Relaxed structures from a DFT study of F on O's site in amorphous Ga-Zn oxide (Ga:Zn = 1:5)

They can include metastable forms and reference structures, such as a clean host or a free molecule. Learned potentials proposed many of the starting structures, and made any amorphous part.

A periodic cell (FGa12O77Zn60, charge +1), relaxed in r2SCAN:
150
Lattice="12.2873 0 0 0 12.2873 0 0 0 12.2873" pbc="T T T"
Zn 8.348 0.611 0.13
Zn 10.117 3.359 0.051
Zn 11.369 5.88 0.083
O 7.128 8.647 0.09
O 9.768 7.078 0.333
Zn 2.343 12.005 0.323
Zn 11.414 0.56 0.385
O 0.976 6.241 0.435
O 4.925 11.005 0.516
Zn 3.8 9.581 0.717
O 3.584 1.167 0.909
O 8.746 2.334 0.959
O 4.167 6.009 1.045
Zn 8.749 5.56 1.134
O 12.229 8.85 1.097
O 1.589 3.462 1.317
Zn 2.413 5.196 1.337
Zn 9.17 10.244 1.3
O 7.679 11.519 1.353
O 10.606 4.709 1.485
O 10.622 11.462 1.459
Zn 1.389 7.65 1.674
Zn 5.558 4.73 1.754
Zn 10.655 7.922 1.855
O 7.138 6.004 2.007
Zn 7.158 8.03 1.958
O 2.957 8.597 2.011
Zn 4.603 12.135 2.023
O 11.763 1.549 2.136
Zn 12.165 10.481 2.126
O 1.625 11.4 2.063
Zn 2.898 2.371 2.288
Zn 11.965 3.462 2.377
O 8.973 8.772 2.571
Zn 4.231 7.192 2.702
O 5.561 8.602 2.805
Zn 8.568 2.604 2.912
O 5.9 0.92 2.987
O 4.337 3.534 2.958
Zn 10.416 0.227 3.137
O 2.374 6.188 3.147
Ga 7.33 12.033 3.144
Zn 0.828 0.505 3.22
Zn 2.402 10.015 3.253
O 7.007 3.592 3.518
O 11.124 7.06 3.568
O 8.717 0.781 3.68
O 3.965 11.142 3.671
Zn 10.417 5.217 3.841
Ga 5.602 2.495 3.898
O 0.168 4.496 3.931
O 11.826 11.393 3.878
O 2.232 1.599 3.969
O 10.049 3.316 3.971
Zn 7.043 5.516 3.975
Zn 0.691 6.425 4.128
Ga 5.21 9.797 4.134
Zn 3.542 4.935 4.159
O 5.147 6.034 4.312
Zn 9.462 8.032 4.307
O 6.854 10.665 4.312
O 1.417 8.95 4.508
O 8.684 6.235 4.722
Zn 1.168 3.098 4.824
Zn 3.164 0.174 5.048
Zn 0.381 10.326 5.291
Ga 10.374 2.457 5.533
O 5.003 2.015 5.61
O 4.506 8.857 5.566
O 2.698 4.065 5.676
Zn 4.973 6.983 6.001
Zn 7.581 10.214 6.035
O 1.286 12.065 5.988
O 12.158 2.336 6.068
O 0.711 6.578 6.085
Zn 2.302 8.243 6.088
O 9.077 8.848 6.099
O 10.191 0.656 6.185
O 8.826 2.848 6.55
Zn 8.257 6.781 6.565
O 4.161 11.599 6.579
Ga 3.822 2.962 6.691
Ga 11.903 0.21 6.789
Zn 5.647 0.51 6.852
Zn 11.362 6.538 6.856
O 11.608 10.599 6.899
O 7.429 12.029 6.892
Zn 1.951 5.377 6.992
O 3.283 6.809 7.111
Ga 8.666 1.041 7.193
O 6.471 6.626 7.211
Zn 4.661 9.798 7.299
Ga 10.212 9.556 7.406
O 9.746 5.833 7.534
Zn 2.37 11.411 7.452
O 2.688 1.848 7.609
O 6.637 9.439 7.617
O 2.052 9.498 7.555
Zn 0.824 2.479 7.82
O 4.423 4.044 8.027
Ga 9.143 4.04 7.954
O 11.2 8.128 8.098
Zn 5.976 5.038 8.305
O 1.251 4.265 8.522
O 12.1 0.886 8.563
Zn 0.502 9.183 8.635
O 5.521 1.087 8.733
O 10.643 3.322 8.672
Zn 6.206 7.868 8.846
O 9.433 10.505 8.773
Zn 7.491 10.596 8.803
O 7.648 4.313 8.893
O 8.558 1.303 9.005
Zn 3.232 7.384 8.985
Zn 3.671 1.052 9.101
O 4.455 8.918 9.106
Zn 3.051 4.189 9.362
Zn 10.299 6.908 9.351
O 2.6 11.765 9.37
Zn 10.466 1.678 9.703
Zn 11.918 4.293 9.697
Ga 6.944 0.855 9.835
O 8.544 7.428 9.896
Zn 0.774 12.157 9.944
O 5.907 6.283 10.021
Zn 3.104 9.953 10.009
O 1.579 8.293 10.065
O 12.025 10.459 10.172
Zn 7.748 5.642 10.312
O 3.078 5.857 10.313
O 11.666 6.058 10.414
Ga 10.212 10.9 10.415
O 7.196 11.39 10.467
F 3.252 2.524 10.573
Zn 1.316 6.538 10.822
O 10.058 0.351 11.163
O 11.628 3.026 11.222
O 6.66 1.538 11.518
Zn 4.737 5.759 11.474
Ga 8.691 8.197 11.553
Zn 0.647 9.383 11.59
O 0.856 0.65 11.729
O 8.631 4.628 11.682
O 9.614 9.764 11.699
O 2.4 10.236 11.785
Zn 7.325 3.29 12.033
Zn 4.792 2.131 12.081
Zn 0.992 2.521 12.097
Zn 6.606 10.516 12.115
O 5.5 3.927 12.233

A periodic cell (FGa12O77Zn60, charge +1), relaxed in HSE06:
150
Lattice="12.2873 0 0 0 12.2873 0 0 0 12.2873" pbc="T T T"
Zn 8.335 0.619 0.13
Zn 10.101 3.369 0.056
Zn 11.377 5.883 0.08
O 7.143 8.654 0.091
O 9.781 7.084 0.338
Zn 2.345 12.007 0.323
Zn 11.41 0.551 0.372
O 0.98 6.252 0.436
O 4.93 10.991 0.539
Zn 3.789 9.574 0.699
O 3.594 1.164 0.912
O 8.735 2.337 0.961
O 4.168 6.006 1.049
Zn 8.748 5.574 1.116
O 12.242 8.845 1.117
O 1.597 3.459 1.313
Zn 2.407 5.201 1.334
Zn 9.166 10.249 1.294
O 7.681 11.524 1.357
O 10.608 4.71 1.483
O 10.63 11.454 1.45
Zn 1.394 7.643 1.706
Zn 5.554 4.731 1.756
Zn 10.662 7.922 1.867
O 7.143 6.005 2.007
Zn 7.163 8.034 1.956
O 2.969 8.596 2.011
Zn 4.607 12.134 2.032
O 11.765 1.552 2.116
Zn 12.171 10.487 2.128
O 1.634 11.39 2.062
Zn 2.905 2.37 2.285
Zn 11.974 3.466 2.36
O 8.986 8.776 2.57
Zn 4.24 7.196 2.696
O 5.574 8.599 2.82
Zn 8.56 2.595 2.922
O 5.903 0.918 3.001
O 4.335 3.532 2.964
Zn 10.42 0.233 3.112
O 2.345 6.191 3.139
Ga 7.331 12.033 3.146
Zn 0.827 0.505 3.197
Zn 2.42 10.008 3.254
O 6.998 3.592 3.514
O 11.118 7.042 3.576
O 8.722 0.77 3.672
O 3.973 11.139 3.682
Zn 10.405 5.203 3.831
Ga 5.601 2.497 3.898
O 0.159 4.461 3.937
O 11.826 11.408 3.872
O 2.23 1.589 3.961
O 10.036 3.31 3.985
Zn 7.034 5.515 3.97
Zn 3.532 4.942 4.144
Zn 0.672 6.374 4.147
Ga 5.219 9.797 4.134
O 5.134 6.038 4.306
Zn 9.453 8.023 4.304
O 6.857 10.667 4.311
O 1.422 8.978 4.523
O 8.669 6.239 4.728
Zn 1.173 3.076 4.836
Zn 3.153 0.162 5.052
Zn 0.368 10.348 5.285
Ga 10.374 2.459 5.541
O 5.021 2.037 5.614
O 4.522 8.865 5.567
O 2.7 4.065 5.666
Zn 4.965 6.989 5.997
Zn 7.587 10.22 6.034
O 1.277 12.073 5.998
O 12.152 2.332 6.075
O 0.705 6.566 6.09
Zn 2.281 8.248 6.102
O 9.086 8.857 6.098
O 10.188 0.667 6.194
O 8.831 2.851 6.557
Zn 8.255 6.777 6.57
O 4.159 11.605 6.59
Ga 3.829 2.975 6.682
Ga 11.895 0.213 6.794
Zn 5.647 0.521 6.846
Zn 11.359 6.558 6.866
O 11.595 10.609 6.893
O 7.432 12.038 6.887
Zn 1.955 5.371 6.988
O 3.274 6.813 7.11
Ga 8.663 1.048 7.19
O 6.465 6.631 7.207
Zn 4.682 9.803 7.293
Ga 10.213 9.562 7.405
Zn 2.364 11.395 7.444
O 9.747 5.831 7.536
O 2.7 1.86 7.593
O 6.648 9.447 7.625
O 2.035 9.492 7.578
Zn 0.836 2.471 7.814
Ga 9.143 4.043 7.956
O 4.42 4.06 8.012
O 11.193 8.135 8.101
Zn 5.978 5.044 8.306
O 1.251 4.256 8.524
O 12.101 0.885 8.563
O 5.525 1.089 8.728
O 10.631 3.324 8.681
Zn 0.491 9.177 8.662
Zn 6.191 7.868 8.838
O 9.445 10.501 8.779
Zn 7.51 10.614 8.796
O 7.649 4.317 8.885
O 8.553 1.295 8.999
Zn 3.23 7.384 8.984
Zn 3.673 1.047 9.075
O 4.451 8.917 9.1
Zn 3.053 4.183 9.352
Zn 10.307 6.905 9.355
O 2.594 11.771 9.358
Zn 10.46 1.669 9.69
Zn 11.917 4.277 9.7
Ga 6.941 0.857 9.829
O 8.563 7.419 9.918
Zn 0.774 12.156 9.947
O 5.907 6.286 10.022
Zn 3.087 9.956 9.982
O 1.576 8.288 10.079
O 12.026 10.459 10.186
Zn 7.747 5.644 10.302
O 3.079 5.849 10.308
O 11.674 6.046 10.41
Ga 10.216 10.897 10.42
O 7.175 11.395 10.459
F 3.275 2.517 10.56
Zn 1.323 6.53 10.826
O 10.055 0.345 11.157
O 11.62 3.026 11.236
O 6.661 1.542 11.506
Zn 4.734 5.75 11.472
Ga 8.702 8.198 11.562
Zn 0.659 9.382 11.604
O 0.858 0.649 11.731
O 8.619 4.63 11.682
O 9.614 9.764 11.696
O 2.41 10.24 11.771
Zn 7.32 3.289 12.042
Zn 4.796 2.128 12.075
Zn 0.979 2.517 12.104
Zn 6.602 10.52 12.114
O 5.499 3.925 12.242

A periodic cell (FGa12O77Zn60, charge -1), relaxed in r2SCAN:
150
Lattice="12.2873 0 0 0 12.2873 0 0 0 12.2873" pbc="T T T"
Zn 8.281 0.599 0.109
Zn 9.954 3.318 0.113
Zn 11.355 5.8 0.085
O 7.152 8.604 0.057
O 9.759 7.018 0.337
Zn 2.335 12.034 0.294
Zn 11.345 0.562 0.372
O 0.945 6.233 0.439
O 4.934 10.964 0.465
Zn 3.762 9.589 0.701
O 3.578 1.21 0.822
O 8.609 2.302 1.05
O 4.076 6.009 0.993
O 12.221 8.847 1.057
Zn 8.704 5.536 1.151
Zn 2.335 5.135 1.33
Zn 9.158 10.209 1.265
O 7.66 11.471 1.34
O 1.478 3.421 1.487
O 10.554 4.676 1.51
O 10.597 11.432 1.463
Zn 1.376 7.642 1.638
Zn 5.455 4.732 1.671
Zn 10.665 7.898 1.828
Zn 7.142 7.993 1.927
Zn 4.663 12.215 1.878
O 7.064 5.95 1.997
O 2.927 8.601 1.996
O 1.615 11.399 2.033
Zn 12.166 10.476 2.088
O 11.701 1.509 2.175
Zn 2.922 2.346 2.247
Zn 11.896 3.427 2.455
O 8.96 8.727 2.542
Zn 4.189 7.173 2.669
O 5.538 8.572 2.752
O 4.364 3.524 2.935
O 5.917 0.909 2.976
Zn 8.545 2.552 2.986
O 2.366 6.162 3.143
Ga 7.327 11.997 3.125
Zn 10.409 0.18 3.153
Zn 0.821 0.501 3.202
Zn 2.404 10.037 3.234
O 11.135 7.066 3.559
O 3.996 11.15 3.566
O 8.711 0.713 3.722
O 7.046 3.545 3.7
O 2.24 1.582 3.945
Ga 5.601 2.477 3.905
Zn 10.396 5.211 3.871
O 11.841 11.354 3.866
O 10.064 3.276 3.979
O 0.114 4.512 4.003
Zn 7.009 5.479 3.967
Zn 3.545 4.911 4.145
Zn 0.701 6.422 4.143
Ga 5.199 9.79 4.07
O 5.13 6.033 4.289
Zn 9.471 8.018 4.287
O 6.863 10.61 4.272
O 1.448 8.971 4.51
O 8.681 6.211 4.681
Zn 1.182 3.098 4.814
Zn 3.216 0.169 4.969
Zn 0.428 10.35 5.304
Ga 10.41 2.428 5.545
O 4.516 8.854 5.509
O 4.97 1.97 5.59
O 2.719 4.034 5.656
Zn 4.982 6.992 5.973
Zn 7.572 10.171 6.003
O 1.291 12.072 5.991
O 12.186 2.313 6.058
O 0.786 6.605 6.093
Zn 2.306 8.292 6.112
O 9.093 8.819 6.082
O 10.22 0.62 6.189
Zn 8.283 6.721 6.549
O 4.183 11.568 6.468
O 8.866 2.815 6.558
Ga 3.819 2.923 6.709
Ga 11.923 0.181 6.819
Zn 5.636 0.472 6.856
Zn 11.442 6.493 6.866
O 11.631 10.561 6.917
O 7.448 11.988 6.862
Zn 2.058 5.382 7.019
O 3.317 6.876 7.1
Ga 8.684 1.002 7.185
O 6.486 6.595 7.167
Zn 4.592 9.785 7.26
Ga 10.235 9.5 7.402
O 9.798 5.8 7.482
Zn 2.469 11.647 7.489
O 2.738 1.752 7.623
O 6.604 9.408 7.565
O 2.137 9.625 7.565
Zn 0.873 2.457 7.803
Ga 9.193 4.017 7.957
O 4.363 4.092 7.995
O 11.251 8.096 8.097
Zn 5.955 5.018 8.294
O 1.291 4.246 8.416
O 12.123 0.88 8.571
Zn 0.559 9.226 8.602
O 5.512 1.032 8.69
O 10.681 3.308 8.689
Zn 7.484 10.573 8.735
O 7.666 4.324 8.835
Zn 6.172 7.852 8.792
O 9.429 10.436 8.761
O 8.569 1.255 8.991
Zn 3.208 7.439 8.993
O 4.463 8.952 9.11
Zn 10.383 6.84 9.347
Zn 3.688 1.382 9.395
O 2.676 11.893 9.405
Zn 3.049 4.007 9.511
Ga 6.925 0.816 9.806
Zn 10.438 1.677 9.765
Zn 12.038 4.143 9.77
O 8.623 7.352 9.881
O 5.939 6.292 9.989
O 1.513 8.216 10.044
Zn 3.192 10.097 9.976
Zn 0.821 12.176 9.962
O 12.04 10.473 10.145
O 3.133 5.884 10.192
Zn 7.753 5.603 10.3
O 11.673 5.934 10.429
Ga 10.216 10.859 10.398
O 7.163 11.323 10.406
Zn 1.35 6.41 10.799
F 1.567 3.93 11.007
O 9.988 0.271 11.173
O 11.384 2.831 11.29
Zn 4.692 5.738 11.401
O 6.698 1.479 11.482
Ga 8.717 8.139 11.526
Zn 0.669 9.332 11.527
Zn 4.4 2.269 11.58
O 8.481 4.574 11.737
O 9.648 9.698 11.681
O 2.397 10.246 11.736
O 0.806 0.646 11.76
Zn 7.164 3.222 12.091
Zn 6.606 10.468 12.057
Zn 0.866 2.532 12.177
O 5.358 3.907 12.169

A periodic cell (FGa12O77Zn60, charge -1), relaxed in HSE06:
150
Lattice="12.2873 0 0 0 12.2873 0 0 0 12.2873" pbc="T T T"
Zn 8.28 0.607 0.115
Zn 9.947 3.326 0.121
Zn 11.361 5.811 0.084
O 7.162 8.611 0.06
O 9.766 7.025 0.344
Zn 2.336 12.034 0.292
Zn 11.345 0.565 0.358
O 0.946 6.248 0.441
O 4.941 10.948 0.492
Zn 3.754 9.579 0.681
O 3.581 1.204 0.83
O 4.077 6.007 0.999
O 8.605 2.306 1.057
Zn 8.7 5.544 1.131
O 12.232 8.842 1.079
Zn 2.327 5.142 1.325
Zn 9.158 10.217 1.26
O 7.665 11.476 1.345
O 10.605 11.431 1.45
O 1.487 3.419 1.477
O 10.557 4.68 1.509
Zn 5.451 4.734 1.674
Zn 1.38 7.636 1.677
Zn 10.669 7.9 1.84
Zn 7.146 8 1.927
Zn 4.665 12.213 1.886
O 7.069 5.951 1.998
O 2.94 8.599 1.996
O 1.623 11.389 2.031
Zn 12.169 10.485 2.086
O 11.704 1.513 2.162
Zn 2.923 2.346 2.249
Zn 11.908 3.43 2.435
O 8.972 8.734 2.543
Zn 4.197 7.177 2.665
O 5.552 8.568 2.771
O 4.363 3.521 2.94
O 5.918 0.907 2.988
Zn 8.537 2.544 2.998
Zn 10.413 0.188 3.128
O 2.338 6.168 3.135
Ga 7.327 11.997 3.126
Zn 0.82 0.497 3.183
Zn 2.42 10.032 3.232
O 11.128 7.047 3.564
O 4.002 11.147 3.579
O 8.715 0.702 3.714
O 7.037 3.543 3.7
O 2.237 1.572 3.941
Ga 5.599 2.476 3.905
Zn 10.386 5.196 3.855
O 11.838 11.365 3.859
O 10.052 3.27 3.992
O 0.108 4.476 4.005
Zn 7.001 5.477 3.961
Zn 3.535 4.917 4.13
Ga 5.207 9.792 4.073
Zn 0.682 6.372 4.162
O 5.117 6.035 4.285
Zn 9.466 8.008 4.285
O 6.864 10.615 4.272
O 1.454 8.997 4.522
O 8.668 6.213 4.684
Zn 1.186 3.076 4.827
Zn 3.21 0.161 4.977
Zn 0.413 10.367 5.296
O 4.529 8.86 5.511
O 4.982 1.987 5.594
Ga 10.41 2.428 5.551
O 2.722 4.034 5.646
Zn 4.974 6.994 5.97
Zn 7.582 10.176 5.999
O 1.284 12.076 5.999
O 12.18 2.305 6.064
O 0.777 6.592 6.096
Zn 2.299 8.302 6.119
O 9.105 8.829 6.078
O 10.218 0.628 6.194
O 4.185 11.568 6.48
O 8.873 2.815 6.566
Zn 8.28 6.712 6.55
Ga 3.824 2.934 6.702
Ga 11.918 0.186 6.823
Zn 5.637 0.481 6.853
Zn 11.438 6.509 6.879
O 11.617 10.571 6.91
O 7.454 11.995 6.859
Zn 2.058 5.377 7.009
O 3.308 6.879 7.096
Ga 8.686 1.006 7.184
O 6.481 6.599 7.164
Zn 4.626 9.787 7.255
Ga 10.236 9.507 7.399
O 9.796 5.796 7.484
Zn 2.463 11.617 7.48
O 2.746 1.764 7.607
O 6.622 9.411 7.57
O 2.116 9.613 7.587
Zn 0.886 2.45 7.797
Ga 9.193 4.017 7.959
O 4.364 4.101 7.981
O 11.24 8.102 8.098
Zn 5.957 5.023 8.295
O 1.286 4.243 8.412
O 12.124 0.879 8.57
Zn 0.544 9.219 8.626
O 5.526 1.035 8.686
O 10.672 3.312 8.699
Zn 7.503 10.593 8.724
O 7.668 4.325 8.829
Zn 6.164 7.851 8.788
O 9.44 10.429 8.767
O 8.57 1.246 8.985
Zn 3.2 7.443 8.988
O 4.462 8.95 9.101
Zn 3.695 1.365 9.371
Zn 10.381 6.842 9.35
O 2.665 11.891 9.392
Zn 3.045 4.02 9.495
Ga 6.928 0.817 9.804
Zn 10.437 1.674 9.762
Zn 12.03 4.141 9.772
O 8.632 7.346 9.904
O 5.941 6.293 9.99
Zn 3.177 10.096 9.951
Zn 0.817 12.175 9.962
O 1.51 8.211 10.055
O 3.135 5.888 10.193
O 12.039 10.469 10.157
Zn 7.752 5.601 10.292
O 11.672 5.931 10.427
Ga 10.219 10.855 10.402
O 7.142 11.324 10.395
Zn 1.353 6.407 10.805
F 1.551 3.937 11.001
O 9.986 0.262 11.167
O 11.374 2.817 11.302
Zn 4.692 5.733 11.4
O 6.718 1.48 11.473
Ga 8.723 8.142 11.537
Zn 0.678 9.332 11.54
Zn 4.386 2.284 11.587
O 8.477 4.574 11.734
O 9.649 9.697 11.68
O 2.406 10.247 11.723
O 0.81 0.643 11.758
Zn 7.164 3.218 12.091
Zn 6.603 10.476 12.055
Zn 0.871 2.53 12.164
O 5.365 3.911 12.177
